Relaxed surfaces of CuGaAgBS4 (I-4)

Miller indices refer to the conventional cell with roughly a = 5.3 Å, c = 9.7 Å. A slab's termination, or an adsorbate's site, needn't be the most stable one. Unless it was free, the lattice is the bulk crystal's, which may come from another functional.

A (101) slab (3 Ag, 3 B, 3 Cu, 3 Ga and 12 S atoms), relaxed in r2SCAN+rVV10 with the first 8 atoms held:
24
Lattice="5.3962 0 0 -2.6981 5.4397 0 0 0 27.6876" pbc="T T F"
Cu 2.698 2.763 11.886
S 1.11 1.148 12.235
Ag 0 4.814 13.057
S 3.803 3.043 13.874
Ga 0 1.425 14.228
S 1.588 5.007 15.002
B 2.698 3.476 15.4
S 1.593 1.941 15.802
S 0.773 3.708 7.337
Cu 2.445 4.842 7.929
Ag 2.556 2.259 8.454
S 1.18 0.283 9.237
Ga 0.088 4.03 9.458
S 4.283 2.218 10.274
B -0.004 0.692 10.728
S 1.587 4.607 11.135
Cu 2.707 0.072 16.559
S -1.604 3.921 16.918
Ag 0.066 2.246 17.81
S 3.875 0.396 18.51
Ga 2.685 4.075 18.937
B 2.391 0.638 19.559
S 1.613 2.272 19.83
S -1.11 4.684 20.401

A (100) slab (4 Ag, 4 B, 4 Cu, 4 Ga and 16 S atoms), relaxed in r2SCAN+rVV10:
32
Lattice="5.3962 0 0 0 9.4468 0 0 0 25.6699" pbc="T T F"
S 0.402 2.72 7.162
S 1.288 8.203 7.652
Cu 1.131 0.907 8.187
Ag 3.887 1.203 8.511
Ga 0.416 4.024 8.895
B 2.132 7.468 8.985
S 1.65 5.783 9.765
S 3.621 8.314 9.791
S 4.255 3.258 10.399
S 1.151 1.187 10.493
Ag 5.347 7.065 11.243
Cu 2.7 4.582 11.442
Ga 2.717 0.004 11.594
B 0.01 2.256 11.587
S 1.148 3.396 12.652
S 4.293 1.181 12.754
S 3.801 5.904 12.916
S 1.55 8.119 13.018
Ga 5.377 4.727 14.076
B 2.688 6.98 14.083
Cu 5.394 9.305 14.228
Ag 2.747 2.341 14.427
S 1.547 5.911 15.177
S 3.839 7.981 15.271
S 1.048 1.06 15.905
S 4.473 3.59 15.879
B 0.566 2.745 16.685
Ga 2.282 8.748 16.775
Ag 4.208 5.926 17.158
Cu 1.567 5.631 17.483
S 1.41 3.48 18.018
S 2.296 7.444 18.508

A (102) slab (6 Ag, 6 B, 6 Cu, 6 Ga and 24 S atoms), relaxed in r2SCAN+rVV10 with the first 16 atoms held:
48
Lattice="5.3962 0 0 0 14.3428 0 0 0 23.6758" pbc="T T F"
S 3.808 4.581 10.754
S 4.291 8.226 10.83
Ag 0 2.636 10.951
Cu 0 6.222 10.951
B 0 9.808 10.951
Ga 0 13.393 10.951
S 3.803 0.695 11.145
S 4.286 11.385 11.076
S 1.11 9.723 12.531
S 1.593 13.367 12.607
B 2.698 0.606 12.728
Ga 2.698 4.192 12.728
Ag 2.698 7.778 12.728
Cu 2.698 11.363 12.728
S 1.588 2.184 12.853
S 1.105 5.837 12.922
S 4.441 12.292 6.963
S 3.635 8.614 7.063
S 4.202 0.949 7.331
S 3.785 4.632 7.583
Ag 5.175 6.837 7.688
Cu 4.944 10.277 7.78
B 5.088 13.719 7.78
Ga 5.025 2.879 8.139
Ag 2.857 11.767 8.908
S 1.115 13.731 8.988
Cu 2.744 1.029 9.135
S 1.647 3.006 9.075
Ga 2.763 8.27 9.065
B 2.695 4.692 9.157
S 1.584 6.239 9.252
S 1.124 9.918 9.382
S 3.824 0.554 14.3
S 4.283 4.157 14.44
Ga 5.382 9.259 14.474
B 0.047 5.746 14.592
S 4.266 7.332 14.626
Cu 0.171 2.242 14.676
S 3.876 11.065 14.662
Ag 0.112 13.023 14.673
Cu 2.351 7.457 15.675
Ga 2.223 0.219 15.848
B 2.427 10.999 15.764
Ag 2.332 3.708 15.983
S 0.995 5.777 16.186
S 1.516 9.466 16.191
S 1.725 12.468 16.606
S 1.011 1.744 16.745
